Relaxed point defects in Ag3InGa2Se6 (I-4)

Each is one defect in a periodic cell, named by the atoms that it adds and removes. Nearby atoms may have rearranged, and its site needn't be the most stable one. Unless it was free, the lattice is the bulk crystal's, which may come from another functional.

One interstitial Br atom (Ag24BrGa16In8Se48, charge -1), loosely relaxed in r2SCAN+rVV10:
97
Lattice="0 12.0545 0 12.0545 0 0 3.0136 3.0136 -16.8429" pbc="T T T"
Ag 9.135 3.093 -16.759
Ga 6.069 6.044 -16.815
Ga 12.079 6.013 -16.827
Ag 9.051 9.125 -16.766
Ga 6.047 12.053 -16.826
Se 7.53 4.691 -15.457
Se 13.571 4.677 -15.477
Se 10.539 7.333 -15.529
Se 4.553 7.361 -15.474
Se 13.559 10.693 -15.55
Se 10.563 13.327 -15.522
Se 4.486 13.363 -15.516
Se 7.484 10.714 -15.407
Ga 3.027 6.023 -14.157
Ag 11.987 9.059 -14.169
Ga 2.971 12.018 -14.179
Ag 12.072 2.933 -14.142
Ag 5.978 2.972 -14.121
Ga 9.049 6.025 -14.143
Ga 9.062 12.024 -14.125
Ag 6.03 8.961 -13.966
Se 10.484 4.592 -12.852
Se 13.734 7.54 -12.874
Se 4.412 4.605 -12.783
Se 10.458 10.635 -12.757
Se 4.366 10.661 -12.784
Se 13.67 13.433 -12.769
Se 7.758 13.582 -12.813
Se 7.826 7.493 -12.733
Ag 12.146 6.063 -11.463
Ag 5.988 6.225 -11.404
Ag 5.945 12.376 -11.44
In 3.01 2.994 -11.304
In 9.081 3.155 -11.235
In 3.031 9.035 -11.212
Ag 11.932 12.198 -11.187
In 9.193 9.1 -11.029
Se 6.776 9.991 -10.413
Se 13.439 4.4 -9.884
Se 7.325 4.49 -9.848
Se 10.742 7.415 -9.751
Se 13.386 10.396 -9.802
Se 10.508 1.738 -9.672
Se 4.396 7.42 -9.7
Se 4.534 13.688 -9.701
Ag 7.551 12.03 -9.058
Br 9.9 10.701 -8.913
Ga 12.033 3.074 -8.456
Ga 5.865 8.905 -8.476
Ga 6.028 3.049 -8.413
Ag 9.027 5.906 -8.414
Ag 2.985 11.9 -8.422
Ag 3.03 5.622 -8.327
Ga 12.062 8.928 -8.347
Se 1.402 1.582 -7.147
Se 7.469 1.596 -7.113
Se 1.614 7.421 -7.142
Se 7.45 7.648 -7.145
Se 10.718 4.465 -6.998
Se 4.599 10.377 -7.018
Se 4.695 4.318 -6.884
Se 11.363 9.73 -6.164
Ag 8.887 9.233 -5.653
In 6.101 6.067 -5.574
In 6.006 12.072 -5.619
In 12.123 12.082 -5.572
Ag 2.868 2.954 -5.47
Ag 9.099 3.026 -5.54
In 12.126 6.116 -5.543
Ag 2.884 9.002 -5.469
Se 4.479 1.418 -4.057
Se 10.494 1.383 -4.073
Se 7.613 4.593 -4.061
Se 4.464 7.404 -4.073
Se 10.379 7.365 -4.069
Se 1.553 4.642 -3.987
Se 7.533 10.7 -4.024
Se 1.692 10.771 -3.947
Ag 12.052 9.019 -2.827
Ag 6.024 3.02 -2.67
Ga 9.08 5.934 -2.687
Ga 3.058 6.003 -2.695
Ga 9.062 12.045 -2.725
Ag 12.058 2.949 -2.631
Ag 6.003 8.993 -2.649
Ga 3.149 12.064 -2.614
Se 7.756 1.511 -1.367
Se 7.739 7.483 -1.374
Se 1.731 7.569 -1.407
Se 10.391 10.536 -1.393
Se 1.761 1.504 -1.309
Se 10.418 4.507 -1.286
Se 4.387 4.552 -1.301
Se 4.438 10.563 -1.234
Ga 9.055 9.019 -0.053
Ag 12.054 0.014 -0.019
Ag 0.11 6.063 -0.008

One interstitial Br atom (Ag24BrGa16In8Se48, charge +1), relaxed in r2SCAN+rVV10:
97
Lattice="0 12.0545 0 12.0545 0 0 3.0136 3.0136 -16.8429" pbc="T T T"
Ag 9.037 3.01 -16.801
Ag 15.013 15.043 -16.812
Se 10.556 7.423 -15.59
Se 7.548 4.735 -15.515
Se 13.57 4.729 -15.502
Se 4.544 7.362 -15.502
Se 7.516 10.743 -15.49
Se 13.605 10.735 -15.529
Se 4.56 13.397 -15.538
Se 10.581 13.379 -15.51
Ag 6.045 3.033 -14.153
Ag 12.048 3.046 -14.15
Ga 3.046 6.029 -14.167
Ga 9.045 6.13 -14.246
Ag 12.1 9.036 -14.188
Ga 3.08 12.053 -14.21
Ga 9.058 12.065 -14.193
Ag 6.033 9.037 -14.112
Se 10.436 4.711 -12.902
Se 10.397 10.558 -12.872
Se 13.755 13.516 -12.887
Se 4.426 4.598 -12.795
Se 7.66 7.462 -12.789
Se 13.704 7.471 -12.825
Se 4.413 10.629 -12.79
Se 7.688 13.517 -12.83
Ag 12.347 11.73 -11.651
In 9.007 3.171 -11.406
Ag 12.066 6.063 -11.357
Ag 6.078 12.071 -11.371
In 3.073 2.988 -11.29
Ag 6.142 5.926 -11.31
In 3.01 9.045 -11.286
In 9.04 9.042 -11.266
Se 11.292 2.16 -10.312
Se 4.616 7.563 -9.88
Se 13.529 4.478 -9.83
Se 10.648 7.632 -9.797
Se 7.32 10.355 -9.785
Se 4.637 13.606 -9.804
Se 7.5 4.361 -9.697
Se 13.495 10.433 -9.74
Br 9.711 12.474 -9.683
Ga 6.053 2.901 -8.402
Ag 3.15 5.974 -8.432
Ag 9.103 6.046 -8.39
Ga 5.911 8.94 -8.407
Ga 12.098 8.969 -8.421
Ag 3.075 12.034 -8.391
Ga 12.198 3.158 -8.279
Ag 8.535 11.163 -7.584
Se 1.43 1.561 -7.069
Se 1.46 7.51 -7.119
Se 7.378 7.549 -7.097
Se 7.41 1.483 -6.992
Se 4.634 4.313 -7.049
Se 10.623 4.397 -7.009
Se 4.552 10.365 -7.01
Se 10.815 10.209 -6.804
In 6.002 5.955 -5.57
In 12.035 6.059 -5.556
Ag 2.948 3.012 -5.482
Ag 8.979 2.964 -5.499
Ag 2.892 8.972 -5.476
Ag 8.792 9.033 -5.505
In 5.91 12.018 -5.514
In 12.078 12.068 -5.52
Se 10.467 1.385 -4.052
Se 4.44 7.387 -4.087
Se 10.402 7.438 -4.105
Se 4.406 1.413 -4.015
Se 7.598 4.62 -4.043
Se 1.536 4.653 -4.043
Se 1.582 10.671 -4.006
Se 7.525 10.681 -3.982
Ag 6.064 2.967 -2.659
Ag 12.09 2.958 -2.671
Ga 3.018 6.014 -2.712
Ga 9.054 6.013 -2.711
Ag 6.01 8.933 -2.656
Ag 12.05 8.96 -2.723
Ga 3.021 12.046 -2.657
Ga 9.05 12.042 -2.689
Se 4.339 4.504 -1.384
Se 10.396 4.514 -1.385
Se 1.702 7.513 -1.358
Se 4.381 10.544 -1.354
Se 10.391 10.527 -1.384
Se 1.681 1.464 -1.301
Se 7.739 1.475 -1.319
Se 7.743 7.497 -1.332
Ga 3.013 3.015 -0.022
Ga 9.057 3.032 -0.029
Ag 0.011 5.999 -0.009
Ag 5.946 6.064 -0.031
Ga 3.03 9.044 -0.038
Ga 9.066 9.036 -0.026

One interstitial Br atom (Ag24BrGa16In8Se48, atomic moments summing to 0.8 μB), loosely relaxed in r2SCAN+rVV10:
97
Lattice="0 12.0545 0 12.0545 0 0 3.0136 3.0136 -16.8429" pbc="T T T"
Ga 12.062 12.047 -16.838
Ag 9.066 15.019 -16.795
Ag 15.015 15.031 -16.81
Se 7.536 4.729 -15.574
Se 10.556 7.41 -15.57
Se 13.551 4.695 -15.487
Se 4.518 7.355 -15.503
Se 7.54 10.713 -15.531
Se 13.591 10.719 -15.515
Se 4.552 13.371 -15.54
Se 10.596 13.377 -15.455
Ga 9.011 6.112 -14.253
Ag 6.044 3.045 -14.195
Ga 3.017 6.024 -14.158
Ga 3.073 12.039 -14.19
Ga 9.046 12.032 -14.174
Ag 6.045 9.042 -14.144
Ag 12.078 9.043 -14.139
Ag 12.06 3.065 -14.01
Se 10.269 4.663 -12.876
Se 7.651 13.495 -12.866
Se 4.404 4.572 -12.822
Se 13.622 7.389 -12.79
Se 7.635 7.465 -12.801
Se 4.397 10.576 -12.805
Se 10.418 10.594 -12.808
Se 13.753 13.429 -12.816
Ag 6.064 12.041 -11.387
In 3.002 3.035 -11.256
Ag 12.114 5.741 -11.306
Ag 6.148 5.864 -11.331
In 2.945 9.019 -11.316
In 9.035 9.023 -11.261
In 9.077 2.887 -11.241
Ag 11.94 12.1 -11.225
Se 11.66 2.69 -10.611
Se 4.608 7.559 -9.935
Se 10.71 7.582 -9.873
Se 7.302 10.324 -9.8
Se 13.445 10.449 -9.799
Se 4.639 13.626 -9.836
Se 7.523 4.321 -9.721
Se 1.825 4.722 -9.596
Br 9.686 12.713 -9.596
Ga 5.912 8.919 -8.468
Ga 12.092 8.964 -8.462
Ag 3.105 11.984 -8.468
Ga 6.061 2.903 -8.419
Ga 12.305 3.254 -8.394
Ag 9.156 6.024 -8.445
Ag 3.426 6.171 -8.116
Ag 8.575 11.173 -7.66
Se 1.433 1.551 -7.168
Se 7.382 7.516 -7.151
Se 1.445 7.556 -7.086
Se 7.394 1.463 -6.998
Se 10.663 4.365 -7.049
Se 4.558 10.332 -7.036
Se 4.678 4.241 -6.94
Se 10.808 10.189 -6.825
In 6.044 5.96 -5.564
In 12.008 6.056 -5.587
Ag 8.756 9.035 -5.551
In 12.074 12.091 -5.598
Ag 2.855 2.942 -5.468
Ag 8.968 2.964 -5.543
In 5.896 12 -5.541
Ag 2.899 9.002 -5.446
Se 10.459 1.375 -4.088
Se 1.514 4.661 -4.06
Se 4.45 7.38 -4.094
Se 10.382 7.437 -4.12
Se 4.401 1.399 -4.023
Se 7.623 4.61 -4.031
Se 1.549 10.697 -4.021
Se 7.519 10.678 -3.995
Ag 6.062 2.962 -2.67
Ag 12.053 2.963 -2.698
Ga 3.01 6.009 -2.734
Ga 9.059 6.014 -2.695
Ag 6.005 8.944 -2.658
Ag 12.027 8.966 -2.74
Ga 3.009 12.044 -2.664
Ga 9.051 12.036 -2.706
Se 4.314 4.489 -1.406
Se 10.393 4.509 -1.365
Se 1.697 7.518 -1.386
Se 4.367 10.543 -1.353
Se 10.373 10.519 -1.377
Se 1.651 1.466 -1.326
Se 7.737 1.467 -1.328
Se 7.734 7.502 -1.331
Ag 5.969 6.007 -0.059
Ga 2.977 3.011 -0.034
Ga 9.05 3.015 -0.01
Ag 0.017 6.02 -0.01
Ga 3.028 9.027 -0.039
